Relaxed surfaces of Ba3Ru2O9 (R-3m)

Miller indices refer to the conventional cell with roughly a = 5.7 Å, c = 20.6 Å. A slab's termination, or an adsorbate's site, needn't be the most stable one. Unless it was free, the lattice is the bulk crystal's, which may come from another functional.

A (0001) slab with H added as an adsorbate (Ba24HO72Ru16, net moment 0.3 μB), relaxed in r2SCAN with the first 56 atoms held:
113
Lattice="-11.3766 0 0 -5.6883 -9.8559 0 0 0 27.5383" pbc="T T F"
Ba -11.377 -6.562 6.786
Ba -5.688 -6.562 6.786
Ba -8.532 -1.634 6.786
Ba -2.844 -1.634 6.786
O -15.726 -9.073 6.893
O -12.715 -9.073 6.893
O -10.038 -9.073 6.893
O -7.027 -9.073 6.893
O -14.221 -6.473 6.908
O -8.532 -6.473 6.908
O -12.882 -4.145 6.893
O -9.871 -4.145 6.893
O -7.194 -4.145 6.893
O -4.183 -4.145 6.893
O -11.377 -1.545 6.908
O -5.688 -1.545 6.908
Ru -11.377 -9.849 7.831
Ru -5.688 -9.849 7.831
Ru -8.532 -4.921 7.831
Ru -2.844 -4.921 7.831
Ba -14.221 -8.212 9.066
O -11.377 -8.194 9.077
Ba -8.532 -8.212 9.066
O -5.688 -8.194 9.077
O -12.781 -5.761 9.074
O -9.972 -5.761 9.074
O -7.093 -5.761 9.074
O -4.284 -5.761 9.074
Ba -11.377 -3.285 9.066
O -8.532 -3.266 9.077
Ba -5.688 -3.285 9.066
O -2.844 -3.266 9.077
O -9.937 -0.834 9.074
O -7.128 -0.834 9.074
O -4.248 -0.834 9.074
O -1.44 -0.834 9.074
Ru -11.377 -6.58 10.325
Ru -5.688 -6.58 10.325
Ru -8.532 -1.652 10.325
Ru -2.844 -1.652 10.325
O -12.724 -7.36 11.273
O -10.029 -7.36 11.273
O -7.036 -7.36 11.273
O -4.341 -7.36 11.273
O -11.377 -5.025 11.262
O -5.688 -5.025 11.262
O -9.88 -2.432 11.273
O -7.185 -2.432 11.273
O -4.192 -2.432 11.273
O -1.496 -2.432 11.273
O -8.532 -0.097 11.262
O -2.844 -0.097 11.262
Ba -14.221 -4.934 11.51
Ba -8.532 -4.934 11.51
Ba -11.377 -0.006 11.51
Ba -5.688 -0.006 11.51
Ba -14.226 -8.205 13.52
Ba -8.529 -8.21 13.522
Ba -11.383 -3.268 13.521
Ba -5.692 -3.275 13.529
O -10.016 -5.77 13.749
O -11.369 -8.107 13.783
O -5.686 -8.129 13.788
O -12.713 -5.769 13.764
O -7.026 -5.782 13.754
O -4.331 -5.8 13.788
O -8.528 -3.188 13.762
O -2.845 -3.184 13.779
O -9.895 -0.853 13.776
O -7.204 -0.824 13.8
O -4.192 -0.847 13.763
O -1.493 -0.846 13.776
Ru -5.7 -6.571 14.721
Ru -11.351 -6.542 14.702
Ru -8.553 -1.643 14.72
Ru -2.845 -1.627 14.716
O -12.812 -7.389 15.963
O -9.988 -7.363 15.966
O -7.095 -7.376 15.962
O -4.293 -7.418 16.01
O -5.689 -4.953 15.964
O -11.378 -4.946 15.959
Ba -8.531 -4.925 15.967
Ba -2.853 -4.914 15.969
O -9.94 -2.461 15.962
O -7.136 -2.451 15.965
O -4.26 -2.443 15.96
O -1.456 -2.448 15.976
O -8.585 -0.004 16.024
Ba -5.686 -0.003 15.976
O -2.854 -0.004 15.964
Ba -0.003 0 16.003
Ru -14.146 -8.168 17.15
Ru -8.542 -8.223 17.211
Ru -11.392 -3.302 17.214
Ru -5.681 -3.281 17.201
O -8.538 -6.667 18.13
O -10.043 -4.084 18.149
O -7.025 -4.065 18.145
O -4.346 -4.059 18.144
O -11.376 -1.752 18.137
O -5.694 -1.731 18.135
O -12.89 -8.973 18.174
O -9.882 -8.996 18.154
O -7.204 -9.001 18.155
O -14.246 -6.675 18.168
Ba -5.731 -6.527 18.228
O -12.719 -4.087 18.155
Ba -8.515 -1.716 18.228
Ba -11.345 -6.563 18.267
Ba -2.854 -1.642 18.259
O -15.571 -9 18.359
H -15.229 -8.807 19.238

A (0001) slab with H added as an adsorbate (Ba24HO72Ru16, net moment 0.3 μB), relaxed in r2SCAN with the first 56 atoms held:
113
Lattice="-11.3766 0 0 -5.6883 -9.8559 0 0 0 27.5383" pbc="T T F"
Ba -11.377 -6.562 6.786
Ba -5.688 -6.562 6.786
Ba -8.532 -1.634 6.786
Ba -2.844 -1.634 6.786
O -15.726 -9.073 6.893
O -12.715 -9.073 6.893
O -10.038 -9.073 6.893
O -7.027 -9.073 6.893
O -14.221 -6.473 6.908
O -8.532 -6.473 6.908
O -12.882 -4.145 6.893
O -9.871 -4.145 6.893
O -7.194 -4.145 6.893
O -4.183 -4.145 6.893
O -11.377 -1.545 6.908
O -5.688 -1.545 6.908
Ru -11.377 -9.849 7.831
Ru -5.688 -9.849 7.831
Ru -8.532 -4.921 7.831
Ru -2.844 -4.921 7.831
Ba -14.221 -8.212 9.066
O -11.377 -8.194 9.077
Ba -8.532 -8.212 9.066
O -5.688 -8.194 9.077
O -12.781 -5.761 9.074
O -9.972 -5.761 9.074
O -7.093 -5.761 9.074
O -4.284 -5.761 9.074
Ba -11.377 -3.285 9.066
O -8.532 -3.266 9.077
Ba -5.688 -3.285 9.066
O -2.844 -3.266 9.077
O -9.937 -0.834 9.074
O -7.128 -0.834 9.074
O -4.248 -0.834 9.074
O -1.44 -0.834 9.074
Ru -11.377 -6.58 10.325
Ru -5.688 -6.58 10.325
Ru -8.532 -1.652 10.325
Ru -2.844 -1.652 10.325
O -12.724 -7.36 11.273
O -10.029 -7.36 11.273
O -7.036 -7.36 11.273
O -4.341 -7.36 11.273
O -11.377 -5.025 11.262
O -5.688 -5.025 11.262
O -9.88 -2.432 11.273
O -7.185 -2.432 11.273
O -4.192 -2.432 11.273
O -1.496 -2.432 11.273
O -8.532 -0.097 11.262
O -2.844 -0.097 11.262
Ba -14.221 -4.934 11.51
Ba -8.532 -4.934 11.51
Ba -11.377 -0.006 11.51
Ba -5.688 -0.006 11.51
Ba -14.223 -8.204 13.528
Ba -8.539 -8.206 13.516
Ba -11.381 -3.281 13.512
Ba -5.694 -3.276 13.533
O -1.507 -0.86 13.744
O -11.366 -8.109 13.801
O -5.69 -8.117 13.77
O -12.709 -5.771 13.777
O -10.012 -5.774 13.779
O -7.017 -5.763 13.75
O -4.319 -5.809 13.819
O -8.511 -3.191 13.768
O -2.859 -3.192 13.773
O -9.883 -0.863 13.756
O -7.198 -0.818 13.82
O -4.201 -0.845 13.764
Ru -5.712 -6.567 14.729
Ru -11.356 -6.546 14.723
Ru -8.548 -1.647 14.728
Ru -2.857 -1.636 14.708
O -7.132 -7.375 15.922
O -9.953 -2.481 15.94
Ba -0.026 -0.027 15.862
Ba -11.373 -9.846 15.993
O -4.344 -7.456 16.05
O -12.874 -7.413 15.964
O -10.017 -7.367 16.011
O -11.39 -4.959 15.983
O -5.697 -4.965 15.985
Ba -8.53 -4.919 15.987
Ba -2.854 -4.914 15.979
O -7.137 -2.448 15.984
O -4.272 -2.441 15.958
O -1.463 -2.45 15.959
O -8.623 -0.019 16.038
O -2.838 -0.002 15.952
Ru -14.198 -8.187 17.183
Ru -8.494 -8.219 17.206
Ru -11.38 -3.283 17.208
Ru -5.69 -3.265 17.213
O -7.081 -8.983 18.109
O -14.256 -6.665 18.141
O -8.489 -6.673 18.14
O -4.343 -4.039 18.145
O -11.357 -1.704 18.097
O -5.689 -1.714 18.143
O -12.902 -8.977 18.153
O -9.798 -9.012 18.178
O -10.04 -4.061 18.157
O -7.016 -4.051 18.166
O -12.71 -4.049 18.162
Ba -11.347 -6.566 18.262
Ba -5.694 -6.49 18.289
Ba -8.526 -1.659 18.293
Ba -2.827 -1.632 18.258
H -16.444 -9.269 18.363
O -15.518 -9.038 18.532

A (0001) slab with S added as an adsorbate (Ba24O72Ru16S, net moment 1.2 μB), relaxed in r2SCAN with the first 56 atoms held:
113
Lattice="-11.3766 0 0 -5.6883 -9.8559 0 0 0 27.5383" pbc="T T F"
Ba -11.377 -6.562 6.786
Ba -5.688 -6.562 6.786
Ba -8.532 -1.634 6.786
Ba -2.844 -1.634 6.786
O -15.726 -9.073 6.893
O -12.715 -9.073 6.893
O -10.038 -9.073 6.893
O -7.027 -9.073 6.893
O -14.221 -6.473 6.908
O -8.532 -6.473 6.908
O -12.882 -4.145 6.893
O -9.871 -4.145 6.893
O -7.194 -4.145 6.893
O -4.183 -4.145 6.893
O -11.377 -1.545 6.908
O -5.688 -1.545 6.908
Ru -11.377 -9.849 7.831
Ru -5.688 -9.849 7.831
Ru -8.532 -4.921 7.831
Ru -2.844 -4.921 7.831
Ba -14.221 -8.212 9.066
O -11.377 -8.194 9.077
Ba -8.532 -8.212 9.066
O -5.688 -8.194 9.077
O -12.781 -5.761 9.074
O -9.972 -5.761 9.074
O -7.093 -5.761 9.074
O -4.284 -5.761 9.074
Ba -11.377 -3.285 9.066
O -8.532 -3.266 9.077
Ba -5.688 -3.285 9.066
O -2.844 -3.266 9.077
O -9.937 -0.834 9.074
O -7.128 -0.834 9.074
O -4.248 -0.834 9.074
O -1.44 -0.834 9.074
Ru -11.377 -6.58 10.325
Ru -5.688 -6.58 10.325
Ru -8.532 -1.652 10.325
Ru -2.844 -1.652 10.325
O -12.724 -7.36 11.273
O -10.029 -7.36 11.273
O -7.036 -7.36 11.273
O -4.341 -7.36 11.273
O -11.377 -5.025 11.262
O -5.688 -5.025 11.262
O -9.88 -2.432 11.273
O -7.185 -2.432 11.273
O -4.192 -2.432 11.273
O -1.496 -2.432 11.273
O -8.532 -0.097 11.262
O -2.844 -0.097 11.262
Ba -14.221 -4.934 11.51
Ba -8.532 -4.934 11.51
Ba -11.377 -0.006 11.51
Ba -5.688 -0.006 11.51
Ba -14.221 -8.188 13.496
Ba -8.532 -8.214 13.525
Ba -11.393 -3.296 13.498
Ba -5.672 -3.296 13.498
O -11.35 -8.125 13.761
O -5.715 -8.125 13.761
O -12.736 -5.793 13.775
O -4.329 -5.793 13.775
O -10.049 -5.726 13.832
O -7.016 -5.726 13.832
O -8.532 -3.176 13.84
O -2.844 -3.221 13.801
O -4.2 -0.889 13.809
O -1.488 -0.889 13.809
O -9.889 -0.831 13.776
O -7.176 -0.831 13.776
Ru -11.394 -6.586 14.732
Ru -5.671 -6.586 14.732
Ru -8.532 -1.58 14.698
Ru -2.844 -1.666 14.76
Ba -14.221 -4.978 15.896
Ba -11.354 -9.841 15.989
Ba -5.711 -9.841 15.989
O -15.658 -7.442 15.956
O -12.783 -7.442 15.956
O -9.973 -7.367 15.967
O -7.092 -7.367 15.967
Ba -8.532 -4.941 16.007
O -10.008 -2.508 16.03
O -7.057 -2.508 16.03
O -8.532 -0.109 16.01
O -2.844 -0.019 15.983
O -11.485 -4.96 16.089
O -5.58 -4.96 16.089
O -4.22 -2.508 16.054
O -1.469 -2.508 16.054
Ru -14.221 -8.253 17.224
Ru -8.532 -8.161 17.184
Ru -11.322 -3.245 17.16
Ru -5.743 -3.245 17.16
O -14.221 -6.674 18.121
O -8.532 -6.623 18.149
O -15.558 -9.038 18.177
O -12.883 -9.038 18.177
O -9.879 -8.949 18.158
O -7.186 -8.949 18.158
O -10.119 -4.08 18.224
O -6.946 -4.08 18.224
O -11.466 -1.777 18.216
O -5.599 -1.777 18.216
Ba -11.335 -6.681 18.274
Ba -5.73 -6.681 18.274
Ba -8.532 -1.626 18.337
Ba -2.844 -1.353 18.282
O -12.967 -4.239 18.606
O -4.098 -4.239 18.606
S -2.844 -4.353 19.462

A (0001) slab with S added as an adsorbate (Ba24O72Ru16S, net moment 0.3 μB), relaxed in r2SCAN with the first 56 atoms held:
113
Lattice="-11.3766 0 0 -5.6883 -9.8559 0 0 0 27.5383" pbc="T T F"
Ba -11.377 -6.562 6.786
Ba -5.688 -6.562 6.786
Ba -8.532 -1.634 6.786
Ba -2.844 -1.634 6.786
O -15.726 -9.073 6.893
O -12.715 -9.073 6.893
O -10.038 -9.073 6.893
O -7.027 -9.073 6.893
O -14.221 -6.473 6.908
O -8.532 -6.473 6.908
O -12.882 -4.145 6.893
O -9.871 -4.145 6.893
O -7.194 -4.145 6.893
O -4.183 -4.145 6.893
O -11.377 -1.545 6.908
O -5.688 -1.545 6.908
Ru -11.377 -9.849 7.831
Ru -5.688 -9.849 7.831
Ru -8.532 -4.921 7.831
Ru -2.844 -4.921 7.831
Ba -14.221 -8.212 9.066
O -11.377 -8.194 9.077
Ba -8.532 -8.212 9.066
O -5.688 -8.194 9.077
O -12.781 -5.761 9.074
O -9.972 -5.761 9.074
O -7.093 -5.761 9.074
O -4.284 -5.761 9.074
Ba -11.377 -3.285 9.066
O -8.532 -3.266 9.077
Ba -5.688 -3.285 9.066
O -2.844 -3.266 9.077
O -9.937 -0.834 9.074
O -7.128 -0.834 9.074
O -4.248 -0.834 9.074
O -1.44 -0.834 9.074
Ru -11.377 -6.58 10.325
Ru -5.688 -6.58 10.325
Ru -8.532 -1.652 10.325
Ru -2.844 -1.652 10.325
O -12.724 -7.36 11.273
O -10.029 -7.36 11.273
O -7.036 -7.36 11.273
O -4.341 -7.36 11.273
O -11.377 -5.025 11.262
O -5.688 -5.025 11.262
O -9.88 -2.432 11.273
O -7.185 -2.432 11.273
O -4.192 -2.432 11.273
O -1.496 -2.432 11.273
O -8.532 -0.097 11.262
O -2.844 -0.097 11.262
Ba -14.221 -4.934 11.51
Ba -8.532 -4.934 11.51
Ba -11.377 -0.006 11.51
Ba -5.688 -0.006 11.51
Ba -8.532 -8.251 13.506
Ba -14.221 -8.226 13.454
Ba -11.384 -3.263 13.515
Ba -5.681 -3.263 13.515
O -10.013 -5.762 13.741
O -7.052 -5.762 13.741
O -8.532 -3.195 13.745
O -11.381 -8.123 13.816
O -5.684 -8.123 13.816
O -12.743 -5.818 13.84
O -4.322 -5.818 13.84
O -2.844 -3.204 13.78
O -4.199 -0.859 13.775
O -1.489 -0.859 13.775
O -9.863 -0.804 13.883
O -7.202 -0.804 13.883
Ru -11.306 -6.543 14.711
Ru -5.759 -6.543 14.711
Ru -2.844 -1.648 14.723
Ru -8.532 -1.698 14.774
O -9.983 -7.37 15.971
O -7.082 -7.37 15.971
O -11.391 -4.997 15.996
O -5.673 -4.997 15.996
Ba -8.532 -4.945 15.994
Ba -2.844 -4.89 16.002
O -9.938 -2.532 15.968
O -7.127 -2.532 15.968
O -4.242 -2.462 15.982
O -1.446 -2.462 15.982
Ba -5.653 -0.054 15.973
Ba -0.036 -0.054 15.973
O -2.844 -0.015 15.972
O -15.649 -7.546 16.123
O -12.793 -7.546 16.123
O -8.532 -0.099 16.331
Ru -14.221 -8.137 17.131
Ru -8.532 -8.237 17.22
Ru -11.399 -3.299 17.222
Ru -5.665 -3.299 17.222
O -11.323 -1.735 18.135
O -5.742 -1.735 18.135
O -9.901 -8.995 18.157
O -7.164 -8.995 18.157
O -14.221 -6.668 18.228
O -8.532 -6.68 18.167
O -12.724 -4.063 18.186
O -10.053 -4.12 18.187
O -7.012 -4.12 18.187
O -4.34 -4.063 18.186
Ba -11.255 -6.482 18.332
Ba -5.81 -6.482 18.332
Ba -8.532 -1.952 18.32
Ba -2.844 -1.635 18.278
O -15.435 -8.94 18.924
O -13.006 -8.94 18.924
S -14.221 -8.801 19.858
